Relaxed surfaces of BaTi8NbAlGa26O5 (I4mm)

Miller indices refer to the conventional cell with roughly a = 3.8 Å, c = 85.6 Å. A slab's termination, or an adsorbate's site, needn't be the most stable one. Unless it was free, the lattice is the bulk crystal's, which may come from another functional.

A (001) slab (1 Al, 1 Ba, 26 Ga, 1 Nb, 5 O and 8 Ti atoms), relaxed in r2SCAN with the first 32 atoms held:
42
Lattice="3.8104 0 0 0 3.8104 0 0 0 56.5204" pbc="T T F"
Ga 1.905 0 12.131
Ga 0 1.905 12.131
Ti 1.905 1.905 14.261
Ga 0 0 14.357
Ga 1.905 0 16.466
Ga 0 1.905 16.466
Ti 0 0 18.613
Ga 1.905 1.905 18.65
Ga 1.905 0 20.794
Ga 0 1.905 20.794
Ga 0 0 22.965
Ti 1.905 1.905 22.957
Ga 1.905 0 25.126
Ga 0 1.905 25.126
Ti 0 0 27.301
Ga 1.905 1.905 27.287
Ga 1.905 0 29.462
Ga 0 1.905 29.462
Ga 0 0 31.6
Ti 1.905 1.905 31.648
Ga 1.905 0 33.793
Ga 0 1.905 33.793
Ga 1.905 1.905 35.873
Ti 0 0 35.993
Ga 1.905 0 38.093
Ga 0 1.905 38.093
Ga 0 0 40.134
Nb 1.905 1.905 40.405
Ga 1.905 0 42.428
Ga 0 1.905 42.428
O 1.905 0 44.429
O 0 1.905 44.429
Ga 1.905 0 7.858
Ga 0 1.905 7.858
Ti 0 0 9.962
Ga 1.905 1.905 10.011
Al 0 0 44.665
O 0 0 46.513
Ba 1.905 1.905 46.54
Ti 0 0 48.441
O 1.905 0 48.576
O 0 1.905 48.576

A (001) slab (1 Al, 1 Ba, 26 Ga, 1 Nb, 5 O and 8 Ti atoms), relaxed in RPBE with the first 33 atoms held:
42
Lattice="3.884 0 0 0 3.884 0 0 0 57.3126" pbc="T T F"
Ga 1.942 0 12.225
Ga 0 1.942 12.225
Ti 1.942 1.942 14.394
Ga 0 0 14.492
Ga 1.942 0 16.646
Ga 0 1.942 16.646
Ti 0 0 18.834
Ga 1.942 1.942 18.875
Ga 1.942 0 21.063
Ga 0 1.942 21.063
Ga 0 0 23.278
Ti 1.942 1.942 23.268
Ga 1.942 0 25.482
Ga 0 1.942 25.482
Ti 0 0 27.7
Ga 1.942 1.942 27.687
Ga 1.942 0 29.905
Ga 0 1.942 29.905
Ga 0 0 32.087
Ti 1.942 1.942 32.137
Ga 1.942 0 34.323
Ga 0 1.942 34.323
Ga 1.942 1.942 36.453
Ti 0 0 36.571
Ga 1.942 0 38.712
Ga 0 1.942 38.712
Ga 0 0 40.804
Nb 1.942 1.942 41.068
Ga 1.942 0 43.116
Ga 0 1.942 43.116
O 1.942 0 45.166
O 0 1.942 45.166
Al 0 0 45.37
Ga 1.942 0 7.815
Ga 0 1.942 7.815
Ti 0 0 10.023
Ga 1.942 1.942 10.018
O 0 0 47.26
Ba 1.942 1.942 47.307
Ti 0 0 49.204
O 1.942 0 49.348
O 0 1.942 49.348

A (001) slab with H added as an adsorbate (2 Al, 2 Ba, 52 Ga, 1 H, 2 Nb, 10 O and 16 Ti atoms), relaxed in RPBE with the first 74 atoms held:
85
Lattice="3.884 3.884 0 -3.884 3.884 0 0 0 57.3126" pbc="T T F"
Ga 0 1.942 6.565
Ga -1.942 3.884 6.565
Ga 1.942 3.884 6.565
Ga 0 5.826 6.565
Ti 0 0 8.773
Ga -1.942 1.942 8.768
Ga 1.942 1.942 8.768
Ti 0 3.884 8.773
Ga 0 1.942 10.975
Ga -1.942 3.884 10.975
Ga 1.942 3.884 10.975
Ga 0 5.826 10.975
Ti -1.942 1.942 13.144
Ti 1.942 1.942 13.144
Ga 0 0 13.242
Ga 0 3.884 13.242
Ga 0 1.942 15.396
Ga -1.942 3.884 15.396
Ga 1.942 3.884 15.396
Ga 0 5.826 15.396
Ti 0 0 17.584
Ga -1.942 1.942 17.625
Ga 1.942 1.942 17.625
Ti 0 3.884 17.584
Ga 0 1.942 19.813
Ga -1.942 3.884 19.813
Ga 1.942 3.884 19.813
Ga 0 5.826 19.813
Ga 0 0 22.028
Ti -1.942 1.942 22.018
Ti 1.942 1.942 22.018
Ga 0 3.884 22.028
Ga 0 1.942 24.232
Ga -1.942 3.884 24.232
Ga 1.942 3.884 24.232
Ga 0 5.826 24.232
Ga -1.942 1.942 26.437
Ga 1.942 1.942 26.437
Ti 0 0 26.45
Ti 0 3.884 26.45
Ga 0 1.942 28.655
Ga -1.942 3.884 28.655
Ga 1.942 3.884 28.655
Ga 0 5.826 28.655
Ga 0 0 30.837
Ga 0 3.884 30.837
Ti -1.942 1.942 30.887
Ti 1.942 1.942 30.887
Ga 0 1.942 33.073
Ga -1.942 3.884 33.073
Ga 1.942 3.884 33.073
Ga 0 5.826 33.073
Ga -1.942 1.942 35.203
Ga 1.942 1.942 35.203
Ti 0 0 35.321
Ti 0 3.884 35.321
Ga 0 1.942 37.462
Ga -1.942 3.884 37.462
Ga 1.942 3.884 37.462
Ga 0 5.826 37.462
Ga 0 0 39.554
Ga 0 3.884 39.554
Nb -1.942 1.942 39.818
Nb 1.942 1.942 39.818
Ga 0 1.942 41.866
Ga -1.942 3.884 41.866
Ga 1.942 3.884 41.866
Ga 0 5.826 41.866
O 0 1.942 43.916
O -1.942 3.884 43.916
O 1.942 3.884 43.916
O 0 5.826 43.916
Al 0 0 44.12
Al 0 3.884 44.12
Ba -1.942 1.944 45.881
Ba 1.942 1.948 45.913
O -3.861 3.878 46.045
O -0.023 3.878 46.045
Ti 0.088 3.915 47.975
Ti 3.796 3.915 47.975
O 0.088 1.892 48.09
O -0.088 5.776 48.09
O 1.942 3.932 48.197
O -1.942 3.64 48.571
H -1.942 2.703 48.845

A (001) slab with H added as an adsorbate (2 Al, 2 Ba, 52 Ga, 1 H, 2 Nb, 10 O and 16 Ti atoms), relaxed in RPBE with the first 76 atoms held:
85
Lattice="3.884 3.884 0 -3.884 3.884 0 0 0 57.3126" pbc="T T F"
O 0 1.942 6.715
O -1.942 3.884 6.715
O 1.942 3.884 6.715
O 0 5.826 6.715
Ti 0 0 6.859
Ti 0 3.884 6.859
O 0 0 8.802
Ba -1.942 1.942 8.755
Ba 1.942 1.942 8.755
O 0 3.884 8.802
Al 0 0 10.693
Al 0 3.884 10.693
O 0 1.942 10.897
O -1.942 3.884 10.897
O 1.942 3.884 10.897
O 0 5.826 10.897
Ga 0 1.942 12.947
Ga -1.942 3.884 12.947
Ga 1.942 3.884 12.947
Ga 0 5.826 12.947
Nb -1.942 1.942 14.995
Nb 1.942 1.942 14.995
Ga 0 0 15.259
Ga 0 3.884 15.259
Ga 0 1.942 17.35
Ga -1.942 3.884 17.35
Ga 1.942 3.884 17.35
Ga 0 5.826 17.35
Ti 0 0 19.492
Ti 0 3.884 19.492
Ga -1.942 1.942 19.61
Ga 1.942 1.942 19.61
Ga 0 1.942 21.74
Ga -1.942 3.884 21.74
Ga 1.942 3.884 21.74
Ga 0 5.826 21.74
Ti -1.942 1.942 23.926
Ti 1.942 1.942 23.926
Ga 0 0 23.975
Ga 0 3.884 23.975
Ga 0 1.942 26.158
Ga -1.942 3.884 26.158
Ga 1.942 3.884 26.158
Ga 0 5.826 26.158
Ti 0 0 28.362
Ga -1.942 1.942 28.375
Ga 1.942 1.942 28.375
Ti 0 3.884 28.362
Ga 0 1.942 30.58
Ga -1.942 3.884 30.58
Ga 1.942 3.884 30.58
Ga 0 5.826 30.58
Ga 0 0 32.785
Ti -1.942 1.942 32.794
Ti 1.942 1.942 32.794
Ga 0 3.884 32.785
Ga 0 1.942 35
Ga -1.942 3.884 35
Ga 1.942 3.884 35
Ga 0 5.826 35
Ti 0 0 37.229
Ga -1.942 1.942 37.188
Ga 1.942 1.942 37.188
Ti 0 3.884 37.229
Ga 0 1.942 39.417
Ga -1.942 3.884 39.417
Ga 1.942 3.884 39.417
Ga 0 5.826 39.417
Ga 0 0 41.571
Ga 0 3.884 41.571
Ti -1.942 1.942 41.669
Ti 1.942 1.942 41.669
Ga 0 1.942 43.838
Ga -1.942 3.884 43.838
Ga 1.942 3.884 43.838
Ga 0 5.826 43.838
Ti -0.002 0.119 46.057
Ti -0.002 3.765 46.057
Ga -1.827 5.826 46.079
Ga 1.823 5.826 46.084
Ga -1.946 3.886 48.08
Ga 1.938 3.882 48.08
Ga -0.01 1.942 48.341
Ga -0.002 5.826 48.576
H -0.004 1.942 49.923

A (001) slab (2 Al, 2 Ba, 52 Ga, 2 Nb, 10 O and 16 Ti atoms), relaxed in RPBE with the first 74 atoms held:
84
Lattice="3.884 3.884 0 -3.884 3.884 0 0 0 57.3126" pbc="T T F"
Ga 0 1.942 6.565
Ga -1.942 3.884 6.565
Ga 1.942 3.884 6.565
Ga 0 5.826 6.565
Ti 0 0 8.773
Ga -1.942 1.942 8.768
Ga 1.942 1.942 8.768
Ti 0 3.884 8.773
Ga 0 1.942 10.975
Ga -1.942 3.884 10.975
Ga 1.942 3.884 10.975
Ga 0 5.826 10.975
Ti -1.942 1.942 13.144
Ti 1.942 1.942 13.144
Ga 0 0 13.242
Ga 0 3.884 13.242
Ga 0 1.942 15.396
Ga -1.942 3.884 15.396
Ga 1.942 3.884 15.396
Ga 0 5.826 15.396
Ti 0 0 17.584
Ga -1.942 1.942 17.625
Ga 1.942 1.942 17.625
Ti 0 3.884 17.584
Ga 0 1.942 19.813
Ga -1.942 3.884 19.813
Ga 1.942 3.884 19.813
Ga 0 5.826 19.813
Ga 0 0 22.028
Ti -1.942 1.942 22.018
Ti 1.942 1.942 22.018
Ga 0 3.884 22.028
Ga 0 1.942 24.232
Ga -1.942 3.884 24.232
Ga 1.942 3.884 24.232
Ga 0 5.826 24.232
Ga -1.942 1.942 26.437
Ga 1.942 1.942 26.437
Ti 0 0 26.45
Ti 0 3.884 26.45
Ga 0 1.942 28.655
Ga -1.942 3.884 28.655
Ga 1.942 3.884 28.655
Ga 0 5.826 28.655
Ga 0 0 30.837
Ga 0 3.884 30.837
Ti -1.942 1.942 30.887
Ti 1.942 1.942 30.887
Ga 0 1.942 33.073
Ga -1.942 3.884 33.073
Ga 1.942 3.884 33.073
Ga 0 5.826 33.073
Ga -1.942 1.942 35.203
Ga 1.942 1.942 35.203
Ti 0 0 35.321
Ti 0 3.884 35.321
Ga 0 1.942 37.462
Ga -1.942 3.884 37.462
Ga 1.942 3.884 37.462
Ga 0 5.826 37.462
Ga 0 0 39.554
Ga 0 3.884 39.554
Nb -1.942 1.942 39.818
Nb 1.942 1.942 39.818
Ga 0 1.942 41.866
Ga -1.942 3.884 41.866
Ga 1.942 3.884 41.866
Ga 0 5.826 41.866
O 0 1.942 43.916
O -1.942 3.884 43.916
O 1.942 3.884 43.916
O 0 5.826 43.916
Al 0 0 44.12
Al 0 3.884 44.12
O -0.001 3.875 46.006
O 0.001 7.759 46.006
Ba -1.942 1.945 46.052
Ba 1.942 1.942 46.053
Ti 0 0.05 47.958
Ti 0 3.934 47.958
O 0 1.859 48.136
O -1.942 3.802 48.078
O 1.942 3.8 48.076
O 0 5.743 48.136

A (001) slab with OH added as an adsorbate (2 Al, 2 Ba, 52 Ga, 1 H, 2 Nb, 11 O and 16 Ti atoms), relaxed in RPBE with the first 76 atoms held:
86
Lattice="3.884 3.884 0 -3.884 3.884 0 0 0 57.3126" pbc="T T F"
O 0 1.942 6.715
O -1.942 3.884 6.715
O 1.942 3.884 6.715
O 0 5.826 6.715
Ti 0 0 6.859
Ti 0 3.884 6.859
O 0 0 8.802
Ba -1.942 1.942 8.755
Ba 1.942 1.942 8.755
O 0 3.884 8.802
Al 0 0 10.693
Al 0 3.884 10.693
O 0 1.942 10.897
O -1.942 3.884 10.897
O 1.942 3.884 10.897
O 0 5.826 10.897
Ga 0 1.942 12.947
Ga -1.942 3.884 12.947
Ga 1.942 3.884 12.947
Ga 0 5.826 12.947
Nb -1.942 1.942 14.995
Nb 1.942 1.942 14.995
Ga 0 0 15.259
Ga 0 3.884 15.259
Ga 0 1.942 17.35
Ga -1.942 3.884 17.35
Ga 1.942 3.884 17.35
Ga 0 5.826 17.35
Ti 0 0 19.492
Ti 0 3.884 19.492
Ga -1.942 1.942 19.61
Ga 1.942 1.942 19.61
Ga 0 1.942 21.74
Ga -1.942 3.884 21.74
Ga 1.942 3.884 21.74
Ga 0 5.826 21.74
Ti -1.942 1.942 23.926
Ti 1.942 1.942 23.926
Ga 0 0 23.975
Ga 0 3.884 23.975
Ga 0 1.942 26.158
Ga -1.942 3.884 26.158
Ga 1.942 3.884 26.158
Ga 0 5.826 26.158
Ti 0 0 28.362
Ga -1.942 1.942 28.375
Ga 1.942 1.942 28.375
Ti 0 3.884 28.362
Ga 0 1.942 30.58
Ga -1.942 3.884 30.58
Ga 1.942 3.884 30.58
Ga 0 5.826 30.58
Ga 0 0 32.785
Ti -1.942 1.942 32.794
Ti 1.942 1.942 32.794
Ga 0 3.884 32.785
Ga 0 1.942 35
Ga -1.942 3.884 35
Ga 1.942 3.884 35
Ga 0 5.826 35
Ti 0 0 37.229
Ga -1.942 1.942 37.188
Ga 1.942 1.942 37.188
Ti 0 3.884 37.229
Ga 0 1.942 39.417
Ga -1.942 3.884 39.417
Ga 1.942 3.884 39.417
Ga 0 5.826 39.417
Ga 0 0 41.571
Ga 0 3.884 41.571
Ti -1.942 1.942 41.669
Ti 1.942 1.942 41.669
Ga 0 1.942 43.838
Ga -1.942 3.884 43.838
Ga 1.942 3.884 43.838
Ga 0 5.826 43.838
Ga 1.895 1.989 45.904
Ti -3.868 3.868 46.031
Ga -1.943 1.943 46.103
Ti -0.039 3.923 46.135
Ga -0.005 1.938 48.185
Ga 1.946 3.889 48.185
Ga -1.994 4.003 48.251
Ga -0.119 5.878 48.251
O -2.888 2.888 49.732
H -2.24 2.24 50.078

A (001) slab with OH added as an adsorbate (2 Al, 2 Ba, 52 Ga, 1 H, 2 Nb, 11 O and 16 Ti atoms), relaxed in RPBE with the first 76 atoms held:
86
Lattice="3.884 3.884 0 -3.884 3.884 0 0 0 57.3126" pbc="T T F"
O 0 1.942 6.715
O -1.942 3.884 6.715
O 1.942 3.884 6.715
O 0 5.826 6.715
Ti 0 0 6.859
Ti 0 3.884 6.859
O 0 0 8.802
Ba -1.942 1.942 8.755
Ba 1.942 1.942 8.755
O 0 3.884 8.802
Al 0 0 10.693
Al 0 3.884 10.693
O 0 1.942 10.897
O -1.942 3.884 10.897
O 1.942 3.884 10.897
O 0 5.826 10.897
Ga 0 1.942 12.947
Ga -1.942 3.884 12.947
Ga 1.942 3.884 12.947
Ga 0 5.826 12.947
Nb -1.942 1.942 14.995
Nb 1.942 1.942 14.995
Ga 0 0 15.259
Ga 0 3.884 15.259
Ga 0 1.942 17.35
Ga -1.942 3.884 17.35
Ga 1.942 3.884 17.35
Ga 0 5.826 17.35
Ti 0 0 19.492
Ti 0 3.884 19.492
Ga -1.942 1.942 19.61
Ga 1.942 1.942 19.61
Ga 0 1.942 21.74
Ga -1.942 3.884 21.74
Ga 1.942 3.884 21.74
Ga 0 5.826 21.74
Ti -1.942 1.942 23.926
Ti 1.942 1.942 23.926
Ga 0 0 23.975
Ga 0 3.884 23.975
Ga 0 1.942 26.158
Ga -1.942 3.884 26.158
Ga 1.942 3.884 26.158
Ga 0 5.826 26.158
Ti 0 0 28.362
Ga -1.942 1.942 28.375
Ga 1.942 1.942 28.375
Ti 0 3.884 28.362
Ga 0 1.942 30.58
Ga -1.942 3.884 30.58
Ga 1.942 3.884 30.58
Ga 0 5.826 30.58
Ga 0 0 32.785
Ti -1.942 1.942 32.794
Ti 1.942 1.942 32.794
Ga 0 3.884 32.785
Ga 0 1.942 35
Ga -1.942 3.884 35
Ga 1.942 3.884 35
Ga 0 5.826 35
Ti 0 0 37.229
Ga -1.942 1.942 37.188
Ga 1.942 1.942 37.188
Ti 0 3.884 37.229
Ga 0 1.942 39.417
Ga -1.942 3.884 39.417
Ga 1.942 3.884 39.417
Ga 0 5.826 39.417
Ga 0 0 41.571
Ga 0 3.884 41.571
Ti -1.942 1.942 41.669
Ti 1.942 1.942 41.669
Ga 0 1.942 43.838
Ga -1.942 3.884 43.838
Ga 1.942 3.884 43.838
Ga 0 5.826 43.838
Ga -1.835 5.825 46.001
Ti -0.002 0.101 46.062
Ti -0.001 3.781 46.062
Ga 1.841 5.825 46.089
Ga 1.965 3.83 48.088
Ga -1.919 3.935 48.088
Ga 0.017 1.941 48.36
Ga 0.06 5.824 48.524
O -0.342 1.939 50.201
H 0.487 1.939 50.711
